Relaxed structures: Ru on Ga2AsP(001)

The contact is strained to fit the semiconductor's face, in one or more orientations, and the learned potential PET-MAD chose the terminations. DFT then relaxed each cell, with the semiconductor's middle held.

A periodic cell with two interfaces (As20Ga44P25Ru93), relaxed in r2SCAN:
182
Lattice="3.9304 3.9307 0 -11.7912 7.8615 0 -3.0917 -0.5993 40.5768" pbc="T T T"
As 0 1.965 1.39
As -7.861 5.896 1.39
As -3.93 5.896 1.39
As 0 5.896 1.39
As -7.861 9.827 1.39
Ga -1.965 1.965 2.83
Ga -5.896 5.896 2.83
Ga -1.965 5.896 2.83
Ga -9.826 9.827 2.83
Ga -5.896 9.827 2.83
P -5.896 3.931 4.172
P -1.965 3.931 4.172
P 1.965 3.931 4.172
P -9.826 7.861 4.172
P -5.896 7.862 4.172
Ga -3.93 3.931 5.513
Ga 0 3.931 5.513
Ga -11.791 7.861 5.513
Ga -7.861 7.862 5.513
Ga -3.93 7.862 5.513
As 0.067 1.951 6.928
As -7.825 5.923 6.894
As 0.098 5.862 7.013
As -7.927 9.822 7.001
As -3.886 5.882 7.057
Ga -5.877 9.703 8.216
Ga -5.939 5.229 8.29
Ga -1.849 6.648 8.315
Ga -1.783 2.281 8.408
Ga -9.866 9.314 8.432
Ru 0.134 5.48 9.732
P -1.522 4.033 10.13
Ga -1.293 0.513 10.2
Ga -5.574 8.634 10.275
P 1.194 2.423 10.444
P -9.924 7.487 10.394
P -6.512 5.947 10.489
P -4.281 3.568 10.572
Ru -0.134 3.561 11.947
Ru -11.271 8.661 11.931
Ru -2.723 4.191 12.117
Ru -5.419 4.777 12.141
Ru -2.218 1.576 12.246
Ru -7.969 5.455 12.2
Ga -3.451 6.771 12.228
Ru -8.634 8.047 12.231
Ru -6.701 10.017 12.215
Ru -9.269 10.69 12.248
Ru -0.841 6.057 12.258
Ru -6.091 7.362 12.265
Ru -1.008 0.464 14.272
Ru 0.943 2.37 14.263
Ru -1.634 3.073 14.255
Ru -4.276 3.699 14.345
Ru 0.29 4.994 14.312
Ru -7.58 6.951 14.349
Ru -10.192 7.633 14.284
Ru -5.588 8.942 14.315
Ru -8.204 9.575 14.315
Ru -6.891 4.331 14.365
Ru -2.365 5.641 14.368
Ru -4.939 6.283 14.371
Ru -2.105 1.527 16.436
Ru -4.724 2.183 16.417
Ru -0.145 3.474 16.376
Ru -2.774 4.114 16.431
Ru -5.386 4.796 16.441
Ru -8.025 5.438 16.443
Ru -10.627 6.11 16.398
Ru -6.043 7.434 16.423
Ru -8.676 8.066 16.426
Ru -11.294 8.731 16.377
Ru -9.318 10.701 16.396
Ru -3.433 6.757 16.453
Ru -1.003 0.411 18.511
Ru 0.954 2.381 18.532
Ru -1.656 3.034 18.532
Ru 0.302 4.998 18.536
Ru -2.312 5.647 18.53
Ru -7.553 6.967 18.541
Ru -10.178 7.617 18.543
Ru -8.216 9.584 18.519
Ru -4.286 3.695 18.556
Ru -6.901 4.34 18.559
Ru -4.937 6.309 18.565
Ru -5.597 8.932 18.567
Ru -0.148 3.492 20.647
Ru -11.276 8.731 20.639
Ru -2.116 1.528 20.675
Ru -4.73 2.181 20.687
Ru -2.765 4.138 20.687
Ru -5.388 4.8 20.68
Ru -7.995 5.452 20.686
Ru -10.641 6.1 20.67
Ru -3.424 6.768 20.68
Ru -6.042 7.408 20.672
Ru -8.655 8.073 20.675
Ru -9.328 10.694 20.663
Ru -1.011 0.441 22.745
Ru -3.621 1.083 22.802
Ru 0.941 2.358 22.775
Ru -1.66 3.071 22.789
Ru -4.254 3.704 22.817
Ru -6.891 4.321 22.825
Ru -9.504 4.979 22.772
Ru -2.347 5.656 22.771
Ru -4.922 6.328 22.825
Ru -7.556 6.979 22.779
Ru -10.17 7.634 22.764
Ru -8.239 9.572 22.771
Ru -0.12 3.483 24.841
Ru -7.98 5.47 24.848
Ru -10.607 6.12 24.775
Ru -9.366 10.776 24.805
Ru -2.119 1.58 24.902
Ru -4.786 2.142 24.869
Ru -2.706 4.19 24.945
Ru -5.327 4.822 24.903
Ru -6.055 7.401 24.897
Ru -11.316 8.733 24.895
Ru -3.462 6.74 25.026
Ru -8.672 8.078 24.957
P -8.249 9.811 26.596
P -3.682 1.127 26.83
Ru -4.061 3.458 27.018
Ru -6.765 4.393 26.989
Ga -9.393 4.946 26.991
Ru -2.32 5.669 27.05
P -11.407 9.582 27.035
Ru -1.375 0.304 27.123
Ru -7.621 6.904 27.071
Ru -10.426 7.318 27.111
Ru -1.32 3.244 27.209
Ru -4.892 6.445 27.346
Ru -9.612 9.692 28.4
P -5.153 4.54 28.641
P -8.955 7.481 28.827
Ga 0.45 3.533 29.151
Ga -7.362 3.324 29.326
Ga -2.759 3.413 29.298
Ga -6.513 7.076 29.398
Ga -11.489 7.16 29.478
As -10.979 9.229 30.748
As -3.134 1.433 30.756
As -3.023 5.326 30.839
As -7.055 5.228 30.934
As -6.994 9.105 30.852
Ga -1.167 1.377 32.224
Ga -9.02 9.156 32.247
Ga -5.026 1.412 32.296
Ga -5.027 5.245 32.286
Ga -9.012 5.342 32.354
P -1.13 3.337 33.606
P -12.914 7.248 33.578
P -5.058 7.246 33.623
P -5.039 3.331 33.667
P -9 7.276 33.677
Ga -7.022 3.331 34.967
Ga -3.092 3.331 34.967
Ga 0.839 3.331 34.967
Ga -10.953 7.262 34.967
Ga -7.022 7.262 34.967
As -3.092 1.366 36.406
As -10.953 5.297 36.406
As -7.022 5.297 36.406
As -3.092 5.297 36.406
As -10.953 9.228 36.406
Ga -5.057 1.366 37.846
Ga -1.127 1.366 37.846
Ga -8.987 5.297 37.846
Ga -5.057 5.297 37.846
Ga -8.987 9.228 37.846
P -5.057 3.331 39.187
P -1.127 3.331 39.187
P -12.918 7.262 39.187
P -8.987 7.262 39.187
P -5.057 7.262 39.187
Ga -7.022 3.331 40.528
Ga -3.092 3.331 40.528
Ga 0.839 3.331 40.528
Ga -10.953 7.262 40.528
Ga -7.022 7.262 40.528

A periodic cell with two interfaces (As15Ga27P16Ru41), relaxed in r2SCAN:
99
Lattice="3.9304 3.9307 0 -7.8608 3.9307 0 -3.1293 0.9275 38.3976" pbc="T T T"
As -3.93 1.965 1.39
As 0 1.965 1.39
As -3.93 5.896 1.39
Ga -1.965 1.965 2.83
Ga -5.896 5.896 2.83
Ga -1.965 5.896 2.83
P -5.896 3.931 4.172
P -1.965 3.931 4.172
P 1.965 3.931 4.172
Ga -7.861 3.931 5.513
Ga -3.93 3.931 5.513
Ga 0 3.931 5.513
As -3.905 5.89 6.935
As -3.916 1.973 6.958
As -0.016 1.964 6.97
Ga -5.865 5.906 8.347
Ga -1.982 1.967 8.444
Ga -1.952 5.877 8.385
P -5.9 3.937 9.686
P 1.915 3.884 9.753
P -1.89 3.964 9.809
Ga -3.93 3.901 11.01
Ga -7.888 4.302 10.973
Ga 0.034 3.549 11.309
As -2.705 2.065 12.73
As -5.801 5.421 12.86
Ru -0.345 1.836 13.183
P -3.959 7.411 13.203
Ru -4.124 3.826 13.453
Ru 1.619 3.767 13.486
As -2.065 5.348 13.557
Ru -1.835 3.329 15.025
Ru -6.628 4.284 14.997
Ru 0.15 5.38 15.032
Ru -4.685 6.183 15.062
Ru -1.302 0.84 15.752
Ru 0.682 2.836 15.763
Ru -2.265 5.773 15.938
Ru -4.256 3.812 16.017
Ru -2.752 2.302 17.386
Ru -0.785 4.266 17.386
Ru -3.765 7.261 17.408
Ru -5.736 5.292 17.475
Ru -0.312 1.829 18.168
Ru -5.241 2.811 18.195
Ru 1.656 3.801 18.167
Ru -3.253 4.788 18.19
Ru -1.785 3.295 19.741
Ru 0.191 5.268 19.741
Ru -6.715 4.289 19.782
Ru -4.727 6.277 19.759
Ru 0.666 2.834 20.521
Ru -4.252 3.788 20.504
Ru -9.158 4.775 20.535
Ru -2.274 5.749 20.52
Ru -2.739 2.325 22.046
Ru -0.798 4.291 22.132
Ru -5.726 5.287 22.073
Ru -3.727 7.291 22.131
Ru -3.278 4.735 22.74
Ru -5.207 2.843 22.78
Ru -8.131 5.776 22.914
Ru -6.219 7.744 22.911
Ru -1.86 3.309 24.388
Ru -6.52 4.393 24.492
Ru 0.094 5.375 24.506
P -5.103 6.431 24.497
P -4.269 3.736 24.809
Ru -2.937 5.748 25.05
Ru -9.116 4.8 25.214
Ru -7.298 6.816 25.299
P -1.092 4.466 26.229
Ga -7.39 4.792 27.015
Ga -2.66 0.936 27.209
Ga -3.145 4.927 27.409
As -7.02 6.78 28.602
As -3.168 2.867 28.66
As -3.145 6.951 28.706
Ga -5.101 2.897 30.135
Ga -1.143 2.923 30.052
Ga -5.117 6.819 30.128
P -9.033 4.882 31.435
P -1.167 4.854 31.446
P -5.085 4.861 31.465
Ga -7.06 4.858 32.788
Ga -3.129 4.858 32.788
Ga 0.801 4.858 32.788
As -3.129 2.893 34.227
As -7.06 6.824 34.227
As -3.129 6.824 34.227
Ga -5.095 2.893 35.666
Ga -1.164 2.893 35.666
Ga -5.095 6.824 35.666
P -9.025 4.858 37.008
P -5.095 4.858 37.008
P -1.164 4.858 37.008
Ga -7.06 4.858 38.349
Ga -3.129 4.858 38.349
Ga 0.801 4.858 38.349

A periodic cell with two interfaces (As30Ga54P30Ru120), relaxed in r2SCAN:
234
Lattice="0 7.8615 0 -11.7912 -3.9307 0 -3.9346 2.3763 43.9543" pbc="T T T"
As -11.791 -1.965 1.39
As -7.861 -1.965 1.39
As -11.791 1.965 1.39
As -7.861 1.965 1.39
As -3.93 1.965 1.39
As -3.93 5.896 1.39
Ga -9.826 -1.965 2.83
Ga -9.826 1.965 2.83
Ga -5.896 1.965 2.83
Ga -1.965 1.965 2.83
Ga -5.896 5.896 2.83
Ga -1.965 5.896 2.83
P -9.826 0 4.172
P -5.896 0 4.172
P -1.965 0 4.172
P -9.826 3.931 4.172
P -5.896 3.931 4.172
P -1.965 3.931 4.172
Ga -11.791 0 5.513
Ga -7.861 0 5.513
Ga -3.93 0 5.513
Ga -11.791 3.931 5.513
Ga -7.861 3.931 5.513
Ga -3.93 3.931 5.513
As -11.762 -1.972 6.929
As -3.956 1.958 6.929
As -7.858 -1.967 6.979
As -11.771 1.964 6.952
As -7.86 1.961 6.978
As -3.948 5.895 6.952
Ga -1.963 1.943 8.296
Ga -9.833 -1.974 8.422
Ga -9.827 1.947 8.436
Ga -5.886 1.948 8.421
Ga -5.891 5.876 8.438
Ga -1.964 5.889 8.354
P -1.963 3.879 9.621
P -1.962 7.88 9.653
P -9.87 -0.025 9.804
P -5.908 -0.011 9.792
P -9.808 3.924 9.782
P -5.849 3.898 9.795
Ga -3.888 -0.003 11.05
Ga -11.82 3.932 11.041
Ga -11.904 -0.031 11.09
Ga -7.819 3.868 11.142
Ga -3.82 3.883 11.081
Ga -7.895 -0.057 11.155
As -12.269 2 12.485
As -3.448 5.908 12.482
As -12.055 -2.022 12.591
As -8.009 1.908 12.622
As -3.672 1.903 12.604
As -7.731 5.827 12.618
Ru -1.945 1.748 14.381
Ru -1.955 6.923 14.506
Ru -6.665 -0.907 14.647
Ru -9.031 0.429 14.628
Ru -4.323 0.417 14.616
Ru -6.668 1.732 14.641
Ru -9.049 3.033 14.632
Ru -1.977 4.339 14.647
Ru -11.368 4.355 14.632
Ru -6.669 4.362 14.649
Ru -9.043 5.663 14.642
Ru -11.358 -0.888 14.668
Ru -11.37 1.719 14.677
Ru -4.342 3.059 14.661
Ru -4.342 5.65 14.677
Ru -12.953 -0.903 16.687
Ru -8.228 -0.894 16.704
Ru -10.559 0.409 16.747
Ru -5.847 0.408 16.724
Ru -12.944 1.72 16.696
Ru -8.218 1.724 16.701
Ru -3.51 1.716 16.71
Ru -10.581 3.039 16.739
Ru -5.863 3.038 16.735
Ru -12.957 4.336 16.657
Ru -8.229 4.34 16.705
Ru -3.492 4.337 16.722
Ru -10.608 5.648 16.725
Ru -5.882 5.651 16.732
Ru -3.5 6.971 16.702
Ru -1.96 1.723 18.831
Ru -1.958 6.969 18.849
Ru -11.398 -0.895 18.855
Ru -9.028 0.417 18.858
Ru -4.314 0.412 18.858
Ru -11.396 1.725 18.855
Ru -6.679 1.723 18.851
Ru -9.032 3.037 18.858
Ru -4.313 3.032 18.858
Ru -11.399 4.345 18.855
Ru -6.679 4.348 18.866
Ru -1.953 4.347 18.879
Ru -9.038 5.656 18.855
Ru -4.316 5.657 18.851
Ru -6.679 6.971 18.853
Ru -12.944 -0.905 21.017
Ru -8.228 -0.904 21.02
Ru -10.581 0.408 21.033
Ru -5.866 0.407 21.031
Ru -12.943 1.72 21.016
Ru -8.228 1.72 21.021
Ru -3.508 1.721 21.016
Ru -10.584 3.027 21.023
Ru -5.868 3.026 21.022
Ru -12.947 4.338 21.028
Ru -8.227 4.338 21.018
Ru -3.514 4.338 21
Ru -10.589 5.651 21.017
Ru -5.868 5.651 21.023
Ru -3.508 6.958 21.008
Ru -13.756 -2.212 23.138
Ru -6.685 1.718 23.149
Ru -13.756 3.031 23.147
Ru -6.683 6.962 23.149
Ru -11.4 -0.9 23.163
Ru -13.759 0.411 23.181
Ru -9.038 0.41 23.175
Ru -11.401 1.719 23.161
Ru -9.043 3.03 23.168
Ru -4.321 3.028 23.168
Ru -11.404 4.341 23.165
Ru -6.68 4.341 23.155
Ru -9.039 5.654 23.165
Ru -4.318 5.653 23.167
Ru -4.322 8.272 23.177
Ru -12.949 -0.906 25.328
Ru -10.581 0.405 25.34
Ru -5.865 0.403 25.334
Ru -12.949 1.721 25.33
Ru -8.236 1.711 25.322
Ru -3.52 1.709 25.319
Ru -10.594 3.029 25.307
Ru -5.877 3.021 25.319
Ru -12.952 4.335 25.339
Ru -8.239 4.337 25.302
Ru -3.521 4.335 25.308
Ru -10.599 5.647 25.303
Ru -5.877 5.653 25.316
Ru -8.235 6.968 25.319
Ru -3.517 6.967 25.316
Ru -11.383 -0.897 27.434
Ru -13.751 0.416 27.449
Ru -11.383 1.719 27.438
Ru -4.314 3.032 27.449
Ru -11.437 4.343 27.426
Ru -6.708 4.344 27.394
Ru -4.311 5.656 27.449
Ru -13.753 -2.217 27.481
Ru -6.677 1.708 27.458
Ru -13.753 3.044 27.488
Ru -9.038 3.033 27.476
Ru -9.033 5.66 27.474
Ru -6.678 6.975 27.456
Ru -4.331 8.274 27.531
Ru -9.021 0.416 27.565
Ru -12.93 -0.848 29.527
Ru -12.927 1.664 29.531
Ru -10.568 3.055 29.499
Ru -5.86 3.067 29.483
Ru -8.213 4.344 29.503
Ru -3.505 4.341 29.5
Ru -10.566 5.627 29.493
Ru -5.853 5.611 29.482
Ru -8.208 1.773 29.62
Ru -3.514 1.756 29.596
Ru -8.209 6.917 29.616
Ru -3.515 6.922 29.599
Ru -10.537 0.413 29.813
Ru -12.943 4.333 29.8
Ru -5.842 8.267 29.81
P -13.658 -1.918 31.399
P -9.933 2.031 31.43
P -13.659 2.737 31.402
P -9.942 6.646 31.427
P -5.903 2.03 31.488
P -5.909 6.647 31.488
Ga -7.905 2.266 32.725
Ga -3.896 2.274 32.721
Ga -7.913 6.413 32.723
Ga -3.901 6.418 32.722
Ga -11.809 2.37 32.865
Ga -11.813 6.309 32.866
As -7.887 4.34 34.066
As -3.904 4.345 34.067
As -11.846 0.41 34.29
As -7.894 0.408 34.288
As -11.751 4.34 34.283
As -3.901 8.277 34.287
Ga -5.898 4.342 35.535
Ga -13.829 0.411 35.662
Ga -9.854 0.412 35.701
Ga -13.735 4.341 35.701
Ga -9.763 4.342 35.654
Ga -5.898 8.272 35.686
P -13.767 2.367 37.013
P -9.824 2.387 37.011
P -5.899 2.407 36.974
P -13.766 6.316 37.013
P -9.824 6.297 37.011
P -5.899 6.277 36.975
Ga -11.795 2.376 38.345
Ga -7.865 2.376 38.345
Ga -3.935 2.376 38.345
Ga -11.795 6.307 38.345
Ga -7.865 6.307 38.345
Ga -3.935 6.307 38.345
As -11.795 0.411 39.783
As -11.795 4.342 39.783
As -7.865 4.342 39.783
As -3.934 4.342 39.783
As -7.865 8.272 39.783
As -3.934 8.272 39.783
Ga -13.761 0.411 41.223
Ga -9.83 0.411 41.223
Ga -13.761 4.342 41.223
Ga -9.83 4.342 41.223
Ga -5.9 4.342 41.223
Ga -5.9 8.272 41.223
P -13.761 2.376 42.565
P -9.83 2.376 42.565
P -5.9 2.376 42.565
P -13.761 6.307 42.565
P -9.83 6.307 42.565
P -5.9 6.307 42.565
Ga -11.795 2.376 43.906
Ga -7.865 2.376 43.906
Ga -3.935 2.376 43.906
Ga -11.795 6.307 43.906
Ga -7.865 6.307 43.906
Ga -3.935 6.307 43.906
